Relaxed structures from a DFT study of interstitial Ti in InAl7N8 (Cm)

They can include metastable forms and reference structures, such as a clean host or a free molecule. Learned potentials proposed many of the starting structures, and made any amorphous part.

A periodic cell (Al28In4N32Ti, charge +4), relaxed in r2SCAN:
65
Lattice="-5.0701 6.3149 5.4776 5.0701 6.3149 -5.4776 -5.1002 6.3149 -5.4806" pbc="T T T"
Al -0.248 11.185 -8.049
N -0.681 9.471 -7.453
Al -2.615 9.471 -7.261
Al -2.551 12.686 -7.265
Al -2.606 15.786 -7.311
N -0.631 12.723 -7.215
In -5.079 6.303 -5.47
N -2.98 6.32 -5.458
In -5.078 12.638 -5.471
N -2.98 12.623 -5.458
Al 0.024 6.328 -5.409
N 1.949 6.337 -5.447
Al -5.095 9.471 -5.401
N -3.151 9.471 -5.436
In 0.014 9.472 -5.439
N 2.113 9.471 -5.44
N -2.991 15.786 -5.335
N -0.667 7.77 -4.478
Al -2.541 7.899 -4.539
Al 2.552 7.909 -4.489
N -5.751 7.986 -4.455
N -5.752 10.956 -4.456
Al -2.541 11.044 -4.538
N -0.668 11.173 -4.478
Al -2.336 14.055 -4.539
N -5.719 14.38 -4.41
N -5.717 17.19 -4.409
Ti -4.124 15.786 -3.862
N -3.256 4.642 -2.782
N -3.255 14.299 -2.781
Al 0.041 4.754 -2.66
N 1.958 4.768 -2.662
Al -5.116 7.924 -2.724
N -3.219 7.871 -2.74
Al -0.034 7.869 -2.736
N 1.878 7.895 -2.682
Al -5.116 11.018 -2.725
N -3.219 11.071 -2.74
Al -0.034 11.073 -2.736
Al -5.318 14.073 -2.574
Al -2.612 9.472 -1.992
N -0.731 6.305 -1.946
N -5.785 9.471 -1.935
N -0.695 9.471 -1.93
N -0.73 12.637 -1.945
N -0.537 3.157 -1.787
Al -2.605 6.337 -1.811
Al -7.62 12.572 -1.787
Al -2.604 12.605 -1.81
Al -2.405 3.156 -1.708
N -5.7 12.535 -1.738
Al -0.907 9.471 -0.136
N -3.121 6.291 0.03
In -5.019 9.471 -0.014
N -2.823 9.471 -0.007
Al -5.046 6.3 0.069
Al -7.404 11.203 0.936
Al -2.52 4.719 0.989
Al -2.601 7.821 1.016
Al -2.6 11.121 1.016
N -5.587 7.784 1.052
N -5.586 11.159 1.051
N -3.192 4.733 2.796
Al -5.03 7.874 2.818
N -3.112 7.859 2.816

A periodic cell (Al28In4N32Ti, charge +2, atomic moments summing to 1.6 μB), relaxed in r2SCAN:
65
Lattice="-5.0701 6.3149 5.4776 5.0701 6.3149 -5.4776 -5.1002 6.3149 -5.4806" pbc="T T T"
Al -0.125 11.179 -8.105
N -0.645 9.46 -7.486
Al -2.572 9.46 -7.295
Al -2.513 12.666 -7.284
N -0.596 12.701 -7.244
N 1.962 6.339 -5.47
N -3.115 9.46 -5.457
In 0.05 9.46 -5.485
N 2.15 9.46 -5.467
In -5.041 12.638 -5.489
N -2.938 12.618 -5.47
Al 0.042 6.32 -5.431
Al -5.069 9.46 -5.436
N -2.778 15.774 -5.414
Al -2.507 7.879 -4.553
Al -2.507 11.04 -4.553
Al -2.336 14.112 -4.564
N -0.632 7.772 -4.492
Al 2.585 7.901 -4.518
N -5.712 7.977 -4.484
N -5.712 10.942 -4.484
N -0.633 11.147 -4.492
N -5.788 14.289 -4.431
N -5.788 17.26 -4.431
Ti -4.196 15.775 -3.914
N -3.173 4.701 -2.751
Al -5.071 7.907 -2.751
N -3.177 7.865 -2.758
Al -5.071 11.013 -2.752
N -3.176 11.055 -2.757
N -3.172 14.218 -2.751
Al 0.051 4.745 -2.677
N 1.958 4.756 -2.67
Al 0.007 7.869 -2.746
N 1.923 7.885 -2.709
Al 0.007 11.05 -2.746
Al -5.195 14.056 -2.628
N -0.683 6.311 -1.959
N -5.713 9.46 -1.986
Al -2.588 9.46 -1.984
N -0.682 12.609 -1.959
N -0.669 9.46 -1.926
Al -2.418 3.145 -1.776
N -0.526 3.145 -1.808
Al -2.562 6.306 -1.84
Al -7.613 9.46 -1.818
N -5.666 12.534 -1.767
Al -7.582 12.569 -1.806
Al -2.562 12.613 -1.84
Al -0.873 9.46 -0.107
Al -5.029 6.284 0.047
N -3.109 6.267 0.007
In -5.048 9.461 -0.024
N -2.821 9.46 -0.022
In -10.11 12.595 -0.011
N -8.007 12.616 0.007
Al -7.406 11.122 0.914
Al -2.485 4.705 0.96
N -5.557 7.751 1.037
Al -2.596 7.796 0.998
Al -2.596 11.124 0.999
N -5.557 11.17 1.039
N -3.148 4.721 2.769
N -3.111 7.849 2.808
Al -5.019 7.86 2.8

A periodic cell (Al28In4N32Ti, atomic moments summing to 1.6 μB), relaxed in r2SCAN:
65
Lattice="-5.0701 6.3149 5.4776 5.0701 6.3149 -5.4776 -5.1002 6.3149 -5.4806" pbc="T T T"
Al -0.088 11.034 -8.146
N -0.762 9.468 -7.424
Al -2.817 15.599 -7.439
Al -2.64 9.504 -7.303
Al -2.531 12.602 -7.306
N -0.621 12.623 -7.288
N -3.161 9.468 -5.453
In 0 9.454 -5.477
N -2.946 12.648 -5.473
N -3.194 15.815 -5.46
Al 0.039 6.25 -5.422
Al -5.111 9.462 -5.422
N 2.111 9.461 -5.42
In -5.05 12.623 -5.44
Al -2.511 14.255 -4.552
N -0.674 7.754 -4.495
Al -2.544 7.874 -4.534
Al 2.557 7.868 -4.533
N -5.737 7.961 -4.508
Al -2.521 11.056 -4.548
N -0.648 11.172 -4.491
N -5.712 14.316 -4.453
N -5.715 10.932 -4.445
N -5.707 17.269 -4.445
N 1.798 7.734 -2.783
Al -5.138 7.875 -2.75
Al -0.01 11.085 -2.755
N 1.874 4.75 -2.727
Al -0.065 4.763 -2.675
Al -0.082 7.812 -2.748
N -3.196 7.906 -2.708
Al -5.033 10.964 -2.683
N -3.129 11.023 -2.747
Al -5.091 14.244 -2.719
N -3.167 14.242 -2.717
N -3.279 4.711 -2.543
N -6.024 9.343 -2.135
N -0.709 12.651 -2.017
N -0.749 6.317 -1.881
Al -2.453 9.469 -1.852
N -0.524 9.466 -1.858
Al -2.595 12.628 -1.855
N -5.745 12.71 -1.866
Al -7.688 12.835 -1.929
Al -2.506 3.143 -1.763
N -0.6 3.165 -1.776
Al -2.622 6.328 -1.759
Ti -6.689 10.994 -0.875
In -4.87 9.558 -0.068
In -0.003 12.615 -0.061
Al -5.103 6.348 0.037
N -2.767 9.45 -0.001
Al -0.051 9.469 0.035
N -8.059 12.609 -0.016
N -3.1 12.616 0.009
N -3.146 6.321 0.076
N -5.702 7.87 0.949
Al -2.479 7.892 0.949
Al -2.492 4.729 0.987
Al -2.487 11.049 0.958
Al -7.785 11.075 1.2
N -5.932 11.223 1.18
Al -5.138 7.94 2.71
N -3.238 7.988 2.702
N -3.163 4.776 2.795

A periodic cell (Al28In4N32Ti, charge -2), relaxed in r2SCAN:
65
Lattice="-5.0701 6.3149 5.4776 5.0701 6.3149 -5.4776 -5.1002 6.3149 -5.4806" pbc="T T T"
Al -0.127 10.981 -8.224
N -1.115 9.428 -7.585
N -0.703 12.578 -7.358
Al -2.629 12.621 -7.252
Al -2.926 9.503 -7.2
N -2.671 6.488 -5.56
In 0.162 9.406 -5.598
N -2.755 15.811 -5.583
N 1.837 6.338 -5.45
Al -0.242 12.413 -5.535
Al -4.72 16.147 -5.532
Al -0.156 6.417 -5.431
N -3.288 9.484 -5.368
N -3.036 12.619 -5.437
N 2.41 9.424 -5.326
N -5.675 7.827 -4.503
Al 2.609 7.802 -4.495
Al -2.496 7.981 -4.5
N -5.695 11.022 -4.455
Al -2.625 11.044 -4.502
N -0.734 10.995 -4.469
Al -2.883 14.22 -4.52
N -0.635 7.884 -4.367
N -4.751 14.729 -4.256
N -3.219 4.665 -2.782
Al -5.076 7.84 -2.758
N 1.733 4.8 -2.651
N -3.178 7.882 -2.684
Al -0.003 7.887 -2.657
N 1.912 7.865 -2.705
Al 0.003 11.028 -2.737
Al -5.014 11.06 -2.744
Al -0.118 4.8 -2.644
N -3.125 10.987 -2.644
N -2.814 14.141 -2.632
Al -4.718 14.323 -2.364
N -5.714 9.457 -2.09
Al -7.58 9.474 -1.961
Al -2.667 6.246 -1.868
N -0.781 6.349 -1.884
N -0.647 12.554 -1.909
Al -7.497 12.715 -1.91
N -5.567 12.658 -1.874
N -0.573 3.172 -1.8
Al -2.51 3.144 -1.734
Al -2.487 9.419 -1.725
N -0.532 9.465 -1.736
Al -2.494 12.543 -1.748
N -3.397 5.996 -0.135
In -5.357 9.489 -0.036
In -9.952 12.428 0.02
Al -0.153 3.143 0.095
N -3.128 9.393 0.074
In -0.459 6.642 0.202
Al -3.395 7.591 0.823
Al -7.629 11.158 0.874
Al -2.483 4.719 0.969
N -5.396 7.653 0.956
Al -2.862 11.1 0.977
N -1.053 10.773 1.08
N -5.716 11.217 1.055
Ti -1.487 8.932 1.553
N -3.132 4.784 2.745
N -3.266 7.9 2.747
Al -5.241 7.843 2.799

A periodic cell (Al28In4N32Ti, charge -2, atomic moments summing to 1.5 μB), relaxed in r2SCAN:
65
Lattice="-5.0701 6.3149 5.4776 5.0701 6.3149 -5.4776 -5.1002 6.3149 -5.4806" pbc="T T T"
Al -0.09 11.002 -8.238
N -0.748 9.402 -7.393
N -0.694 12.599 -7.381
Al -2.606 12.64 -7.263
Al -2.707 9.505 -7.192
N -2.632 6.48 -5.566
N -2.73 15.83 -5.58
N 2.156 9.411 -5.451
Al -0.335 12.474 -5.522
Al -4.759 16.149 -5.528
N 1.828 6.327 -5.429
Al -0.158 6.355 -5.406
Al -5.12 9.457 -5.421
N -3.191 9.492 -5.378
In 0.056 9.486 -5.44
N -2.905 12.628 -5.439
Al 2.571 7.823 -4.532
N -5.704 7.887 -4.543
Al -2.476 7.953 -4.498
N -5.733 10.948 -4.494
Al -2.613 11.075 -4.476
Al -2.927 14.239 -4.536
N -0.609 7.851 -4.375
N -0.75 11.071 -4.394
N -4.733 14.671 -4.395
N -6.121 17.089 -4.334
N -3.209 4.654 -2.782
Al -5.09 7.848 -2.784
Al -5.035 11.021 -2.765
N -3.184 7.881 -2.708
N 1.909 7.884 -2.722
N -3.15 11.001 -2.651
Al -0.003 11.073 -2.679
Al -0.07 4.793 -2.612
N 1.793 4.776 -2.613
Al -0.004 7.888 -2.639
Al -4.838 14.183 -2.586
N -2.963 14.178 -2.575
N -5.723 9.442 -2.089
Al -7.585 9.484 -1.951
Al -2.682 6.246 -1.875
N -0.775 6.345 -1.878
N -0.692 12.613 -1.903
Al -7.47 12.711 -1.929
Al -2.459 3.16 -1.8
N -0.579 3.174 -1.777
N -0.555 9.478 -1.758
N -5.544 12.596 -1.839
Al -2.502 9.43 -1.733
Al -2.54 12.567 -1.736
N -3.482 5.966 -0.173
N -3.144 9.411 0.048
In -5.353 9.49 -0.034
In -9.968 12.431 0.017
In -0.624 6.649 0.228
Al -3.412 7.555 0.81
Al -2.538 4.703 0.921
Al -7.623 11.154 0.868
N -5.367 7.682 1.007
Al -2.813 11.09 0.992
N -5.705 11.194 1.102
Ti -1.587 8.853 1.52
N -3.136 4.784 2.722
Al -5.151 7.871 2.839
N -3.235 7.925 2.815

A periodic cell (Al28In4N32Ti, charge -4), relaxed in r2SCAN:
65
Lattice="-5.0701 6.3149 5.4776 5.0701 6.3149 -5.4776 -5.1002 6.3149 -5.4806" pbc="T T T"
N -1.501 11.695 -9.257
Al 0.013 11.111 -8.002
N -1.063 9.51 -7.82
Al -2.329 12.481 -7.53
Al -2.847 9.46 -7.299
Al 2.418 9.441 -7.245
N -0.389 12.771 -7.233
Al -4.487 15.655 -5.706
N 1.745 6.429 -5.552
In 0.183 9.494 -5.633
N -2.52 12.467 -5.607
N -2.615 15.826 -5.609
N -2.805 6.355 -5.466
Al -0.156 6.447 -5.513
In -4.915 12.952 -5.536
N -3.189 9.449 -5.442
Al -0.231 12.528 -5.399
In -5.102 18.447 -5.412
N 2.398 9.435 -5.319
Al -2.541 14.1 -4.654
N -5.562 7.868 -4.576
Al -2.459 10.97 -4.554
N -5.616 11.082 -4.587
Al 2.717 7.761 -4.544
Al -2.518 7.929 -4.533
N -0.643 7.886 -4.478
N -0.598 11.012 -4.371
N -3.116 4.747 -2.781
N 1.986 7.825 -2.767
Al -4.975 7.899 -2.83
Al -5.028 11.096 -2.84
Al -5.146 14.214 -2.774
N -3.198 14.186 -2.809
Al 0.031 7.84 -2.741
N -3.105 7.959 -2.708
N -3.145 11.017 -2.733
Al 0.028 11.041 -2.659
Al -0.252 4.745 -2.593
N 1.544 4.72 -2.51
N -5.652 9.492 -2.146
Al -7.502 9.447 -2.034
N -0.822 6.354 -1.941
N -0.52 9.412 -1.853
N -5.677 12.609 -1.855
N -0.805 12.58 -1.92
N -0.733 3.119 -1.809
Al -2.667 6.347 -1.79
Al -2.44 9.486 -1.789
Al -7.594 12.641 -1.825
Al -2.651 12.62 -1.85
In -5.237 9.433 -0.101
Al -0.09 3.148 0.026
N -3.296 6.201 0.013
N -3.049 9.517 0.054
Al -2.415 4.777 0.93
Al -7.512 11.104 0.908
Al -2.963 7.708 1.044
N -5.548 11.209 1.01
N -5.652 7.771 1.063
Al -3.229 11.27 1.101
N -1.184 7.741 1.239
Ti -1.268 9.713 1.188
N -3.098 4.757 2.743
Al -5.247 7.839 2.863
N -3.397 7.815 2.899

A periodic cell (Al28In4N32Ti, charge -4, atomic moments summing to 1.4 μB), relaxed in r2SCAN:
65
Lattice="-5.0701 6.3149 5.4776 5.0701 6.3149 -5.4776 -5.1002 6.3149 -5.4806" pbc="T T T"
Al 0.011 11.138 -8.094
N -1.063 9.592 -7.765
Al -2.353 12.475 -7.528
Al -2.845 9.467 -7.289
Al 2.403 9.412 -7.214
N -0.401 12.753 -7.225
Al -4.491 15.607 -5.816
In 0.198 9.402 -5.642
N -2.62 12.478 -5.608
N -2.619 15.834 -5.624
N -2.901 6.314 -5.456
Al -0.146 6.444 -5.514
In -4.908 12.966 -5.525
N -3.209 9.438 -5.438
Al -0.152 12.543 -5.408
In -5.121 18.467 -5.389
N 2.46 9.423 -5.277
Al -2.528 14.108 -4.662
N -5.54 7.872 -4.558
Al -2.471 10.966 -4.583
N -5.605 11.107 -4.574
Al 2.741 7.713 -4.525
N -0.697 7.841 -4.462
Al -2.567 7.908 -4.528
N -0.593 11.006 -4.465
N -6.192 14.103 -4.183
N 3.521 5.474 -3.818
N 1.974 7.827 -2.761
Al -4.976 7.897 -2.81
Al -5.024 11.107 -2.83
N -3.196 14.167 -2.84
N -3.095 4.746 -2.739
Al 0.02 7.829 -2.749
N -3.112 7.952 -2.686
N -3.136 11.02 -2.746
Al 0.02 11.033 -2.748
Al -0.264 4.733 -2.583
Al -5.15 14.26 -2.636
N 1.533 4.706 -2.517
Al -7.492 9.447 -2.051
N -5.645 9.496 -2.143
N -0.808 6.352 -1.925
N -0.53 9.437 -1.93
N -0.768 12.545 -1.918
Al -2.638 12.617 -1.866
N -0.738 3.099 -1.81
Al -2.645 6.347 -1.777
Al -2.441 9.494 -1.797
Al -7.618 12.627 -1.812
N -5.711 12.594 -1.828
In -5.228 9.429 -0.094
N -3.337 12.744 -0.106
Al -0.126 3.155 0.036
N -3.248 6.231 0.036
N -3.035 9.527 0.068
Al -2.399 4.774 0.939
Al -7.522 11.083 0.932
N -5.559 11.205 1.013
Al -2.869 7.74 1.063
N -5.664 7.755 1.059
Al -3.254 11.276 1.092
Ti -1.205 9.775 1.163
N -3.116 4.755 2.74
Al -5.232 7.831 2.859
N -3.381 7.816 2.895

A periodic cell (Al28In4N32Ti, charge -3, atomic moments summing to 0.8 μB), relaxed in r2SCAN:
65
Lattice="-5.0701 6.3149 5.4776 5.0701 6.3149 -5.4776 -5.1002 6.3149 -5.4806" pbc="T T T"
Al -0.143 10.972 -8.225
N -1.105 9.448 -7.574
N -0.703 12.587 -7.359
Al -2.624 12.619 -7.252
Al -2.906 9.504 -7.195
N -2.634 6.501 -5.568
In 0.167 9.397 -5.604
N -2.731 15.804 -5.586
Al -0.262 12.41 -5.534
Al -4.737 16.163 -5.508
N 1.84 6.342 -5.445
Al -0.162 6.417 -5.426
N -3.286 9.484 -5.366
N -3 12.613 -5.438
N 2.431 9.426 -5.319
N -5.664 7.819 -4.507
Al 2.617 7.802 -4.495
Al -2.485 7.983 -4.501
N -5.678 11.01 -4.455
Al -2.62 11.042 -4.502
N -0.731 10.985 -4.463
Al -2.924 14.224 -4.526
N -0.626 7.885 -4.351
N -4.738 14.739 -4.277
N -3.219 4.669 -2.792
Al -5.073 7.837 -2.759
N 1.732 4.799 -2.651
N -3.174 7.882 -2.686
N 1.917 7.866 -2.703
Al 0.007 11.03 -2.729
Al -5.007 11.055 -2.745
Al -0.119 4.801 -2.642
Al 0 7.886 -2.643
N -3.121 10.987 -2.648
N -2.824 14.142 -2.638
Al -4.746 14.336 -2.386
N -5.71 9.453 -2.093
Al -7.577 9.478 -1.958
Al -2.668 6.241 -1.87
N -0.777 6.349 -1.871
N -5.546 12.641 -1.862
N -0.662 12.559 -1.917
Al -7.476 12.729 -1.924
N -0.584 3.172 -1.802
Al -2.507 12.551 -1.75
Al -2.528 3.14 -1.736
Al -2.486 9.424 -1.725
N -0.535 9.468 -1.736
N -3.426 5.974 -0.153
In -5.363 9.483 -0.031
In -9.939 12.42 0.002
Al -0.155 3.139 0.092
N -3.143 9.411 0.054
In -0.526 6.664 0.241
Al -3.403 7.571 0.82
Al -7.633 11.159 0.857
Al -2.473 4.731 0.967
N -5.374 7.646 0.959
Al -2.829 11.103 0.975
N -1.029 10.796 1.104
N -5.718 11.214 1.061
Ti -1.562 8.882 1.534
N -3.126 4.788 2.743
Al -5.239 7.845 2.8
N -3.287 7.9 2.774

A periodic cell (Al28In4N32Ti, charge -1, atomic moments summing to 0.9 μB), relaxed in r2SCAN:
65
Lattice="-5.0701 6.3149 5.4776 5.0701 6.3149 -5.4776 -5.1002 6.3149 -5.4806" pbc="T T T"
Al -0.072 11.011 -8.258
N -0.753 9.4 -7.41
N -0.693 12.591 -7.379
Al -2.609 12.632 -7.267
Al -2.719 9.497 -7.167
N -2.681 6.455 -5.55
N -2.791 15.835 -5.574
N 2.145 9.415 -5.456
Al -0.292 12.475 -5.529
Al -4.778 16.102 -5.523
N 1.825 6.331 -5.444
Al -0.156 6.361 -5.42
Al -5.126 9.467 -5.412
N -3.199 9.489 -5.365
In 0.044 9.497 -5.442
N -2.978 12.629 -5.448
Al 2.56 7.83 -4.533
N -5.719 7.904 -4.532
Al -2.491 7.946 -4.491
N -5.748 10.969 -4.495
Al -2.625 11.083 -4.479
Al -2.919 14.231 -4.525
N -0.625 7.851 -4.395
N -0.759 11.088 -4.407
N -4.762 14.647 -4.317
N -3.195 4.647 -2.767
Al -5.097 7.857 -2.776
Al -5.045 11.039 -2.766
N -3.188 7.883 -2.703
Al -0.005 7.885 -2.66
N 1.904 7.875 -2.727
N -3.155 11.01 -2.65
Al -0.005 11.065 -2.696
Al -0.055 4.784 -2.628
N 1.815 4.752 -2.634
N -2.907 14.177 -2.57
Al -4.759 14.208 -2.521
N -5.737 9.457 -2.083
Al -2.67 6.25 -1.875
N -0.766 6.338 -1.904
Al -7.601 9.476 -1.95
N -5.576 12.644 -1.873
N -0.656 12.597 -1.884
Al -7.506 12.684 -1.902
Al -2.429 3.167 -1.789
N -0.551 3.17 -1.776
N -0.548 9.475 -1.76
Al -2.503 9.431 -1.737
Al -2.509 12.557 -1.735
N -3.448 5.986 -0.161
N -3.143 9.408 0.046
In -5.35 9.487 -0.04
In -9.988 12.448 0.056
In -0.554 6.641 0.184
Al -3.391 7.582 0.794
Al -2.543 4.698 0.924
Al -7.618 11.141 0.895
N -5.377 7.684 1.004
Al -2.837 11.089 0.965
N -1.037 10.742 1.102
N -5.702 11.195 1.083
Ti -1.576 8.89 1.555
N -3.145 4.778 2.726
Al -5.143 7.861 2.836
N -3.198 7.92 2.791

A periodic cell (Al28In4N32Ti, charge -1, atomic moments summing to 2.1 μB), relaxed in r2SCAN:
65
Lattice="-5.0701 6.3149 5.4776 5.0701 6.3149 -5.4776 -5.1002 6.3149 -5.4806" pbc="T T T"
Al -0.062 11.005 -8.205
N -0.743 9.406 -7.412
N -0.677 12.606 -7.414
Al -2.579 12.649 -7.293
Al -2.699 9.502 -7.182
N -2.802 15.872 -5.562
Al -4.767 16.051 -5.571
N -2.834 6.402 -5.498
N 2.139 9.416 -5.46
Al -0.45 12.495 -5.507
N -2.713 12.637 -5.451
In -4.989 18.804 -5.468
Al -0.047 6.342 -5.403
N 1.889 6.334 -5.432
Al -5.125 9.487 -5.417
N -3.195 9.489 -5.375
In 0.038 9.473 -5.442
N -5.715 7.932 -4.525
Al -2.515 7.928 -4.492
Al 2.573 7.858 -4.524
N -5.751 10.973 -4.486
Al -2.599 11.062 -4.467
Al -2.922 14.229 -4.536
N -0.645 7.803 -4.416
N -0.741 11.044 -4.377
N -4.75 14.578 -4.425
N -5.961 17.129 -4.394
N -3.207 4.656 -2.8
Al -5.091 7.866 -2.773
Al -5.061 11.037 -2.754
N -3.188 7.893 -2.698
Al -0.025 7.869 -2.666
N 1.893 7.891 -2.724
N -3.172 11.016 -2.652
Al 0.002 11.058 -2.681
Al -0.039 4.793 -2.618
N 1.841 4.769 -2.647
Al -4.849 14.171 -2.587
N -2.973 14.188 -2.582
N -5.738 9.453 -2.064
Al -2.703 6.248 -1.871
N -0.778 6.331 -1.881
Al -7.598 9.492 -1.938
N -0.689 12.612 -1.926
Al -7.517 12.684 -1.875
Al -2.458 3.164 -1.8
N -0.573 3.187 -1.777
N -0.565 9.457 -1.776
N -5.584 12.607 -1.792
Al -2.532 12.577 -1.763
Al -2.504 9.44 -1.745
N -3.517 5.957 -0.178
In -5.285 9.502 -0.037
N -3.096 9.444 0.055
In -0.729 6.651 0.222
Al -3.413 7.528 0.817
Al -2.574 4.7 0.923
Al -7.544 11.127 0.916
N -5.346 7.713 1.014
Al -2.72 11.107 0.973
N -5.673 11.203 1.088
Ti -1.6 8.86 1.529
N -3.141 4.783 2.733
Al -5.139 7.886 2.842
N -3.221 7.916 2.844

A periodic cell (Al28In4N32Ti, charge +1, atomic moments summing to 2.2 μB), relaxed in r2SCAN:
65
Lattice="-5.0701 6.3149 5.4776 5.0701 6.3149 -5.4776 -5.1002 6.3149 -5.4806" pbc="T T T"
Al -0.105 11.176 -8.107
N -0.65 9.46 -7.485
Al -2.569 9.46 -7.297
Al -2.511 12.665 -7.287
N -0.597 12.703 -7.243
N 1.956 6.339 -5.472
N -3.117 9.46 -5.458
In 0.055 9.46 -5.493
N 2.158 9.46 -5.475
N -2.923 12.622 -5.468
In -5.03 12.676 -5.473
Al 0.042 6.328 -5.43
Al -5.072 9.46 -5.44
N -2.598 15.774 -5.437
Al -2.506 7.879 -4.551
Al -2.506 11.04 -4.551
Al -2.326 14.132 -4.554
N -0.632 7.779 -4.491
Al 2.589 7.895 -4.527
N -5.708 7.97 -4.5
N -5.708 10.95 -4.5
N -0.632 11.141 -4.491
N -5.846 14.269 -4.402
N -5.846 17.28 -4.402
Ti -4.227 15.775 -3.972
Al -5.067 7.9 -2.765
N -3.178 7.857 -2.76
Al -5.067 11.021 -2.765
N -3.177 11.064 -2.76
N -3.161 4.715 -2.74
Al 0.045 4.756 -2.66
N 1.942 4.756 -2.655
Al 0.004 7.877 -2.742
N 1.924 7.889 -2.717
Al 0.003 11.044 -2.742
N -3.161 14.205 -2.74
Al -5.176 14.058 -2.629
N -5.689 9.46 -2.025
Al -2.612 9.46 -1.979
N -0.679 6.325 -1.943
N -0.703 9.46 -1.947
N -0.679 12.595 -1.942
Al -2.432 3.145 -1.803
N -0.533 3.145 -1.809
Al -2.561 6.301 -1.839
Al -7.594 9.46 -1.819
N -5.667 12.532 -1.765
Al -7.581 12.57 -1.809
Al -2.561 12.619 -1.839
Al -0.869 9.46 -0.107
Al -5.027 6.277 0.047
N -3.113 6.266 0.006
In -5.12 9.46 -0.025
N -2.85 9.46 -0.029
In -10.1 12.559 0.005
N -7.993 12.612 0.01
Al -7.396 11.102 0.924
Al -2.481 4.71 0.951
Al -2.622 7.805 1.003
Al -2.622 11.116 1.003
N -5.536 7.728 1.057
N -5.536 11.192 1.056
N -3.146 4.716 2.761
Al -5.025 7.849 2.818
N -3.128 7.849 2.823

A periodic cell (Al28In4N32Ti, charge +3, atomic moments summing to 0.8 μB), relaxed in r2SCAN:
65
Lattice="-5.0701 6.3149 5.4776 5.0701 6.3149 -5.4776 -5.1002 6.3149 -5.4806" pbc="T T T"
Al -0.174 11.189 -8.063
N -0.672 9.471 -7.466
Al -2.6 9.471 -7.271
Al -2.543 12.679 -7.264
Al -2.588 15.786 -7.295
N -0.627 12.716 -7.216
In -5.076 6.299 -5.466
N -2.973 6.316 -5.453
In 0.015 9.472 -5.457
In -5.076 12.642 -5.466
N -2.973 12.627 -5.453
Al 0.02 6.332 -5.408
N 1.941 6.344 -5.447
Al -5.105 9.471 -5.413
N -3.151 9.471 -5.441
N 2.115 9.471 -5.447
N -2.891 15.786 -5.355
N -0.667 7.778 -4.473
Al -2.541 7.898 -4.537
Al 2.552 7.913 -4.495
N -5.748 7.988 -4.457
N -5.748 10.954 -4.457
Al -2.542 11.044 -4.537
N -0.667 11.165 -4.472
Al -2.338 14.066 -4.514
N -5.772 14.341 -4.405
N -5.772 17.231 -4.405
Ti -4.192 15.786 -3.986
N -3.236 4.683 -2.759
N -3.236 14.26 -2.758
Al 0.031 4.752 -2.651
N 1.941 4.769 -2.651
Al -5.11 7.921 -2.725
N -3.215 7.873 -2.739
Al -0.032 7.874 -2.728
N 1.884 7.897 -2.682
Al -5.111 11.022 -2.725
N -3.215 11.07 -2.739
Al -0.032 11.069 -2.728
Al -5.244 14.068 -2.585
Al -2.622 9.472 -1.982
N -0.725 6.313 -1.94
N -5.765 9.471 -1.945
N -0.703 9.471 -1.916
N -0.724 12.629 -1.94
Al -2.452 3.156 -1.753
N -0.56 3.156 -1.789
Al -2.605 6.321 -1.817
Al -7.613 12.577 -1.786
Al -2.605 12.621 -1.816
N -5.697 12.541 -1.738
Al -0.931 9.471 -0.113
N -3.129 6.284 0.03
In -5.047 9.471 -0.004
N -2.844 9.471 -0.003
Al -5.05 6.296 0.07
Al -2.518 4.715 0.983
Al -2.615 7.811 1.025
Al -2.616 11.131 1.024
Al -7.408 11.191 0.963
N -5.58 7.771 1.059
N -5.58 11.171 1.059
N -3.186 4.73 2.796
Al -5.039 7.876 2.826
N -3.129 7.859 2.827

A periodic cell (Al28In4N32Ti, charge +4), relaxed in r2SCAN:
65
Lattice="-5.0701 6.3149 5.4776 5.0701 6.3149 -5.4776 -5.1002 6.3149 -5.4806" pbc="T T T"
Al -0.055 11.07 -8.229
Al -2.618 12.651 -7.467
N -0.703 9.49 -7.434
N -0.706 12.657 -7.408
Al -2.605 9.494 -7.306
Al -2.618 15.806 -7.301
Al -0.864 12.618 -5.605
In -5.053 6.356 -5.48
N -3.143 9.467 -5.463
In -0.023 9.5 -5.454
In -5.029 12.609 -5.511
N -2.835 12.635 -5.505
N -3.137 15.862 -5.467
N -2.954 6.342 -5.45
Al -0.004 6.327 -5.383
N 1.932 6.335 -5.418
Al -5.081 9.476 -5.433
N 2.076 9.517 -5.42
Al -5.05 15.847 -5.438
Al -2.68 14.293 -4.568
Al -2.539 7.9 -4.492
Al 2.541 7.922 -4.53
N -5.757 8.034 -4.491
Al -2.602 10.99 -4.473
N -5.74 17.282 -4.497
N -0.67 7.807 -4.449
N -5.652 10.956 -4.433
N -0.662 11.222 -4.408
N -5.504 14.336 -4.444
N 1.873 4.731 -2.734
N -3.224 4.8 -2.692
Al -0.031 4.762 -2.72
Al -5.125 7.944 -2.744
N -3.214 7.927 -2.689
Al -0.032 7.874 -2.719
N 1.867 7.94 -2.733
Al -5.058 11.032 -2.679
N -3.159 11.013 -2.683
Al -5.004 14.256 -2.66
N -2.979 14.275 -2.665
Al -0.177 10.924 -2.621
N -0.694 12.614 -1.994
N -0.715 6.325 -1.938
N -5.817 9.498 -1.935
Al -2.613 6.367 -1.813
Al -2.525 9.438 -1.796
N -0.607 9.407 -1.754
Al -2.649 12.554 -1.75
N -5.555 12.653 -1.788
N -0.67 3.271 -1.738
Al -2.587 3.351 -1.727
Al -7.431 12.652 -1.705
In -5.029 9.478 0.016
N -2.925 9.498 0.021
N -3.019 6.388 0.167
Al -2.241 8.063 0.926
Al -2.389 4.674 0.96
Al -7.594 11.102 0.985
Al -2.513 11.077 0.953
N -5.728 11.153 1.024
N -5.734 7.75 1.051
Ti -4.103 6.555 1.75
N -3.246 4.891 2.724
N -3.052 7.828 2.696
Al -5.964 8.018 2.88
